Relaxed structures: P213 ZrOS(100) on P4/nmm SrTiN2(001)

1 cell of ZrOS(100) on 2 of SrTiN2(001), with [001] along [110]; the film is strained by −3.9% and −3.9% in the plane and +4.4% along its normal. The learned potential PET-MAD placed the film on the substrate, for up to three pairs of terminations. DFT then relaxed up to 6 Å on each side of the interface, with the rest of the substrate held and the rest of the film rigid, and the same atoms of each slab alone.

The interface (24 N, 14 O, 14 S, 12 Sr, 12 Ti and 14 Zr atoms), relaxed in r2SCAN+rVV10:
90
Lattice="3.877 3.877 0 -3.877 3.877 0 0 0 56" pbc="T T F"
Sr 0.007 1.942 6.903
Sr 0.007 5.819 6.903
N -1.935 3.877 7.06
N 1.942 3.877 7.06
Ti -1.937 3.88 8.876
Ti 1.94 3.88 8.876
N -0.002 0.002 9.536
N 1.935 1.941 9.537
N -0.002 3.879 9.536
N 1.935 5.818 9.537
Ti 0 1.94 10.193
Ti 0 5.817 10.193
N 0 1.939 12.021
N 0 5.816 12.021
Sr -1.938 3.877 12.128
Sr 1.938 3.877 12.128
Sr 0 1.939 14.618
Sr 0 5.816 14.618
N -1.938 3.877 14.724
N 1.938 3.877 14.724
Ti -1.938 3.877 16.553
Ti 1.938 3.877 16.553
N 0 0 17.219
N -1.938 1.939 17.219
N 1.939 1.939 17.219
N 0 3.877 17.219
Ti 0 1.939 17.885
Ti 0 5.816 17.885
N 0 1.939 19.714
N 0 5.816 19.714
Sr -1.938 3.877 19.82
Sr 1.938 3.877 19.82
Sr 0 1.939 22.31
Sr 0 5.816 22.31
N -1.938 3.877 22.417
N 1.938 3.877 22.417
Ti -1.943 3.871 24.238
Ti 1.939 3.884 24.241
N -1.907 5.814 24.823
N -0.007 3.912 24.863
N -0.005 7.718 24.921
N 1.903 5.815 24.973
Ti 0.033 1.954 25.527
Ti -0.031 5.809 25.58
N 0.085 2.034 27.255
N -0.131 5.775 27.534
Sr -1.85 3.749 27.566
Sr 2.022 3.979 27.63
O 1.87 5.338 29.696
Zr -0.003 5.823 29.665
S -3.213 4.336 30.009
S -0.185 3.674 30.927
O 2.465 2.534 31.052
Zr 2.391 4.497 31.498
Zr -1.936 4.914 32.404
O -0.047 1.236 32.852
S 1.118 6.278 32.941
S 1.856 3.135 33.943
O -0.857 4.302 34.05
Zr -0.649 2.323 34.502
Zr -0.197 5.758 35.369
S -3.302 4.383 35.949
O 1.779 5.566 35.851
S -0.137 3.67 36.909
O -1.32 6.343 37.006
Zr 2.361 4.442 37.487
Zr -1.977 4.908 38.352
O -0.078 1.223 38.829
S 1.126 6.283 38.929
S 1.838 3.119 39.89
O -0.854 4.321 39.987
Zr -0.663 2.344 40.466
Zr -0.197 5.758 41.331
O 1.779 5.566 41.813
S -3.302 4.383 41.91
S -0.137 3.67 42.87
O -1.32 6.343 42.968
Zr 2.361 4.442 43.449
Zr -1.954 4.893 44.316
O -0.061 1.223 44.769
S 1.115 6.271 44.872
S 1.836 3.121 45.876
O -0.867 4.306 45.991
Zr -0.666 2.327 46.389
Zr -0.298 5.746 47.369
O 1.71 5.623 47.734
S -3.328 4.423 47.825
S -0.068 3.606 48.973
Zr 2.339 4.356 49.135
O -1.122 6.394 49.108

The strained slab of P213 ZrOS(100) alone (14 O, 14 S and 14 Zr atoms), relaxed in r2SCAN+rVV10:
42
Lattice="3.877 3.877 0 -3.877 3.877 0 0 0 33.6" pbc="T T F"
O 1.711 5.384 7.1
Zr -0.131 5.78 7.066
S -3.275 4.322 7.229
S -0.2 3.687 8.384
O 2.502 2.532 8.495
Zr 2.36 4.538 8.82
Zr -1.977 4.909 9.821
O -0.081 1.237 10.209
S 1.105 6.282 10.337
S 1.827 3.133 11.341
O -0.889 4.303 11.454
Zr -0.671 2.317 11.887
Zr -0.22 5.761 12.763
O 1.757 5.568 13.245
S -3.324 4.386 13.342
S -0.159 3.672 14.302
O -1.343 6.345 14.399
Zr 2.339 4.444 14.88
Zr -2 4.91 15.745
O -0.101 1.226 16.223
S 1.103 6.285 16.322
S 1.815 3.121 17.284
O -0.877 4.323 17.38
Zr -0.685 2.346 17.859
Zr -0.22 5.761 18.724
O 1.757 5.568 19.206
S -3.324 4.386 19.303
S -0.159 3.672 20.263
O -1.343 6.345 20.361
Zr 2.339 4.444 20.842
Zr -1.976 4.895 21.71
O -0.084 1.225 22.163
S 1.092 6.274 22.266
S 1.813 3.123 23.27
O -0.889 4.308 23.384
Zr -0.688 2.329 23.782
Zr -0.32 5.748 24.763
O 1.688 5.625 25.127
S 0.527 0.548 25.218
S -0.09 3.608 26.367
Zr 2.316 4.358 26.529
O -1.145 6.396 26.502

The interface (24 N, 14 O, 14 S, 12 Sr, 12 Ti and 14 Zr atoms), relaxed in r2SCAN+rVV10:
90
Lattice="3.877 3.877 0 -3.877 3.877 0 0 0 56" pbc="T T F"
Sr 0.007 1.942 6.787
Sr 0.007 5.819 6.787
N -1.935 3.877 6.944
N 1.942 3.877 6.944
Ti -1.937 3.88 8.759
Ti 1.94 3.88 8.759
N -0.002 0.002 9.419
N 1.935 1.941 9.421
N -0.002 3.879 9.419
N 1.935 5.818 9.421
Ti 0 1.94 10.077
Ti 0 5.817 10.077
N 0 1.939 11.905
N 0 5.816 11.905
Sr -1.938 3.877 12.011
Sr 1.938 3.877 12.011
Sr 0 1.939 14.501
Sr 0 5.816 14.501
N -1.938 3.877 14.608
N 1.938 3.877 14.608
Ti -1.938 3.877 16.436
Ti 1.938 3.877 16.436
N 0 0 17.102
N -1.938 1.939 17.102
N 1.939 1.939 17.102
N 0 3.877 17.102
Ti 0 1.939 17.769
Ti 0 5.816 17.769
N 0 1.939 19.597
N 0 5.816 19.597
Sr -1.938 3.877 19.703
Sr 1.938 3.877 19.703
Sr 0 1.939 22.193
Sr 0 5.816 22.193
N -1.938 3.877 22.3
N 1.938 3.877 22.3
Ti -1.929 3.886 24.113
Ti 1.928 3.872 24.129
N 1.905 5.826 24.697
N 0.006 7.723 24.7
N 0.003 3.913 24.878
N -1.899 5.819 24.873
Ti -0.042 1.896 25.411
Ti 0.023 5.857 25.497
N -0.235 1.821 27.128
Sr -1.812 3.834 27.262
N 0.12 5.996 27.447
Sr 1.817 3.748 27.515
O 0.183 3.915 29.338
S -2.385 5.219 29.522
Zr 0.001 5.836 29.66
Zr -0.245 2.566 30.802
O -2.28 2.642 30.914
S 2.777 3.884 31.141
S -0.365 4.612 32.28
O 0.796 1.886 32.433
Zr -2.862 3.753 32.665
Zr 1.489 3.367 33.688
O -0.4 7.074 34.084
S -1.634 2.011 34.212
S -2.329 5.18 35.192
O 0.364 3.975 35.29
Zr 0.169 5.951 35.771
Zr -0.293 2.54 36.635
O -2.271 2.733 37.113
S 2.81 3.915 37.212
S -0.355 4.628 38.174
O 0.83 1.953 38.27
Zr -2.856 3.853 38.75
Zr 1.487 3.39 39.615
O -0.413 7.075 40.097
S -1.617 2.016 40.194
S -2.329 5.18 41.154
O 0.364 3.975 41.251
Zr 0.169 5.951 41.732
Zr -0.293 2.54 42.597
O -2.271 2.733 43.074
S 2.81 3.915 43.174
O 0.836 1.968 44.243
S -0.352 4.612 44.152
Zr -2.881 3.867 44.679
Zr 1.416 3.376 45.673
O -0.442 7.031 46.001
S -1.613 1.966 46.089
S -2.304 5.083 47.069
O 0.323 3.958 47.398
Zr 0.189 6.048 47.699
Zr -0.424 2.208 48.35
O -2.166 2.618 48.951
S 2.84 3.733 49.234

The strained slab of P213 ZrOS(100) alone (14 O, 14 S and 14 Zr atoms), relaxed in r2SCAN+rVV10:
42
Lattice="3.877 3.877 0 -3.877 3.877 0 0 0 33.6" pbc="T T F"
S -2.515 5.216 6.79
O 0.251 4.107 7.038
Zr -0.159 5.859 7.598
Zr -0.206 2.586 8.295
O -2.292 2.71 8.586
S 2.706 3.958 8.917
S -0.407 4.666 9.89
O 0.78 1.949 9.987
Zr -2.876 3.812 10.314
Zr 1.486 3.398 11.299
O -0.413 7.108 11.735
S -1.638 2.048 11.836
S -2.339 5.209 12.809
O 0.355 4.004 12.907
Zr 0.159 5.98 13.388
Zr -0.302 2.569 14.252
O -2.28 2.762 14.73
S 2.801 3.944 14.829
S -0.364 4.657 15.791
O 0.821 1.982 15.887
Zr -2.865 3.882 16.366
Zr 1.478 3.419 17.231
O -0.423 7.104 17.714
S -1.627 2.045 17.811
S -2.339 5.209 18.771
O 0.355 4.004 18.868
Zr 0.159 5.98 19.349
Zr -0.302 2.569 20.214
O -2.28 2.762 20.691
S 2.801 3.944 20.791
S -0.361 4.641 21.769
O 0.826 1.997 21.86
Zr -2.89 3.896 22.296
Zr 1.407 3.405 23.29
O -0.452 7.06 23.618
S -1.623 1.995 23.706
S -2.314 5.112 24.686
O 0.314 3.987 25.015
Zr 0.18 6.077 25.316
Zr -0.434 2.237 25.967
O -2.175 2.647 26.567
S 2.83 3.762 26.851

The interface (24 N, 14 O, 14 S, 12 Sr, 12 Ti and 14 Zr atoms), relaxed in r2SCAN+rVV10:
90
Lattice="3.877 3.877 0 -3.877 3.877 0 0 0 60.48" pbc="T T F"
Sr 0.007 1.942 7.82
Sr 0.007 5.819 7.82
N -1.935 3.877 7.976
N 1.942 3.877 7.976
Ti -1.937 3.88 9.792
Ti 1.94 3.88 9.792
N -0.002 0.002 10.452
N 1.935 1.941 10.454
N -0.002 3.879 10.452
N 1.935 5.818 10.454
Ti 0 1.94 11.11
Ti 0 5.817 11.11
N 0 1.939 12.938
N 0 5.816 12.938
Sr -1.938 3.877 13.044
Sr 1.938 3.877 13.044
Sr 0 1.939 15.534
Sr 0 5.816 15.534
N -1.938 3.877 15.641
N 1.938 3.877 15.641
Ti -1.938 3.877 17.469
Ti 1.938 3.877 17.469
N 0 0 18.135
N -1.938 1.939 18.135
N 1.939 1.939 18.135
N 0 3.877 18.135
Ti 0 1.939 18.802
Ti 0 5.816 18.802
N 0 1.939 20.63
N 0 5.816 20.63
Sr -1.938 3.877 20.736
Sr 1.938 3.877 20.736
Sr 0 1.939 23.226
Sr 0 5.816 23.226
N -1.938 3.877 23.333
N 1.938 3.877 23.333
Ti -1.937 3.876 25.163
Ti 1.941 3.869 25.163
N -1.93 1.933 25.771
N -3.875 3.875 25.815
N 0.003 3.862 25.798
N -1.94 5.81 25.846
Ti -0.012 1.932 26.501
Ti 0.018 5.802 26.472
N -0.052 1.936 28.32
N 0.084 5.8 28.263
Sr 1.955 3.817 28.558
Sr -1.958 3.862 28.559
S -1.409 5.628 30.997
O -3.716 3.821 31.931
Zr 0.586 1.715 32.486
Zr -0.146 6.226 33.195
S -0.861 3.606 33.606
O 1.876 2.527 33.869
O 1.028 5.565 34.828
S -0.122 0.54 34.853
Zr 1.163 3.63 35.41
Zr -2.258 3.125 36.225
O -0.281 2.945 36.709
S -1.449 5.635 36.818
S 1.701 4.917 37.768
O -3.36 3.713 37.865
Zr 0.322 1.812 38.346
Zr -0.14 6.154 39.211
O 1.76 2.47 39.688
S -0.913 3.653 39.788
S -0.201 0.488 40.749
O 0.983 5.568 40.846
Zr 1.175 3.591 41.325
Zr -2.236 3.128 42.19
O -0.26 2.935 42.672
S -1.464 5.63 42.769
S 1.701 4.917 43.729
O -3.36 3.713 43.827
Zr 0.322 1.812 44.308
Zr -0.14 6.154 45.172
O 1.76 2.47 45.65
S -0.913 3.653 45.749
S -0.21 0.514 46.686
O 0.976 5.564 46.833
Zr 1.167 3.58 47.283
Zr -2.195 3.145 48.116
O -0.245 3.043 48.713
S -1.455 5.681 48.663
O -3.396 3.847 49.584
S 1.685 5.087 49.943
Zr 0.426 1.846 50.323
Zr -0.246 6.483 51.015
O 1.751 2.577 51.512
S -3.481 4.213 52.57

The strained slab of P213 ZrOS(100) alone (14 O, 14 S and 14 Zr atoms), relaxed in r2SCAN+rVV10:
42
Lattice="3.877 3.877 0 -3.877 3.877 0 0 0 35.84" pbc="T T F"
S -1.604 6.141 7.101
O -3.286 3.677 8.186
Zr 0.636 1.685 8.632
Zr -0.135 6.206 9.357
S -0.76 3.566 9.753
O 1.875 2.344 10.095
S -0.176 0.451 11.02
O 1.048 5.532 10.982
Zr 1.178 3.576 11.553
Zr -2.26 3.072 12.388
O -0.279 2.889 12.852
S -1.46 5.573 12.991
S 1.69 4.866 13.926
O -3.371 3.662 14.024
Zr 0.311 1.761 14.505
Zr -0.151 6.104 15.369
O 1.749 2.419 15.847
S -0.924 3.602 15.946
S -0.212 0.437 16.908
O 0.972 5.517 17.004
Zr 1.164 3.54 17.483
Zr -2.248 3.077 18.348
O -0.271 2.884 18.83
S -1.475 5.579 18.927
S 1.69 4.866 19.887
O -3.371 3.662 19.985
Zr 0.311 1.761 20.466
Zr -0.151 6.104 21.33
O 1.749 2.419 21.808
S -0.924 3.602 21.907
S -0.221 0.463 22.844
O 0.965 5.513 22.991
Zr 1.156 3.529 23.441
Zr -2.206 3.094 24.274
S -1.466 5.63 24.821
O -0.256 2.992 24.872
O -3.407 3.796 25.742
S 1.674 5.036 26.101
Zr 0.415 1.795 26.481
Zr -0.257 6.432 27.174
O 1.74 2.526 27.671
S -3.492 4.162 28.729
